Relaxed structures from a DFT study of the Σ5 (110)/(7-10)[001] asymmetric tilt grain boundary in fcc Al

They can include metastable forms and reference structures, such as a clean host or a free molecule. Learned potentials proposed many of the starting structures, and made any amorphous part.

The cleaved cell (Al10), relaxed in r2SCAN:
10
Lattice="3.9947 0 0 0 2.8246 0 0 0 27.1232" pbc="T T F"
Al 2.003 1.415 7.267
Al 0.005 0.003 8.579
Al 2.003 1.415 10.028
Al 0.005 0.003 11.407
Al 2.003 1.415 12.854
Al 0.005 0.003 14.269
Al 2.003 1.415 15.717
Al 0.005 0.003 17.096
Al 2.003 1.415 18.544
Al 0.005 0.003 19.856

The cleaved cell (Al50), relaxed in r2SCAN with forces of up to 0.13 eV/Å left:
50
Lattice="3.9947 0 0 0 14.1232 0 0 0 27.1232" pbc="T T F"
Al 1.998 12.041 6.797
Al 0.001 10.155 6.983
Al 1.998 8.165 7.227
Al 0.001 6.195 7.483
Al 1.998 4.216 7.718
Al 0.001 2.235 7.977
Al 1.998 0.263 8.217
Al 0.001 12.409 8.666
Al 1.998 10.404 8.982
Al 0.001 8.445 9.228
Al 1.998 6.469 9.474
Al 0.001 4.494 9.726
Al 1.998 2.527 9.984
Al 0.001 0.566 10.249
Al 1.998 12.723 10.597
Al 0.001 10.737 10.916
Al 1.998 8.754 11.191
Al 0.001 6.776 11.453
Al 1.998 4.8 11.717
Al 0.001 2.83 11.999
Al 1.998 0.863 12.281
Al 0.001 13.016 12.584
Al 1.998 11.029 12.892
Al 0.001 9.049 13.174
Al 1.998 7.07 13.436
Al 0.001 5.085 13.687
Al 1.998 3.107 13.949
Al 0.001 1.127 14.231
Al 1.998 13.263 14.539
Al 0.001 11.292 14.843
Al 1.998 9.326 15.124
Al 0.001 7.355 15.406
Al 1.998 5.379 15.67
Al 0.001 3.401 15.933
Al 1.998 1.418 16.208
Al 0.001 13.555 16.526
Al 1.998 11.59 16.874
Al 0.001 9.629 17.139
Al 1.998 7.661 17.398
Al 0.001 5.687 17.649
Al 1.998 3.71 17.895
Al 0.001 1.752 18.141
Al 1.998 13.869 18.458
Al 0.001 11.892 18.907
Al 1.998 9.92 19.146
Al 0.001 7.94 19.405
Al 1.998 5.96 19.64
Al 0.001 3.991 19.896
Al 1.998 2.001 20.141
Al 0.001 0.114 20.326
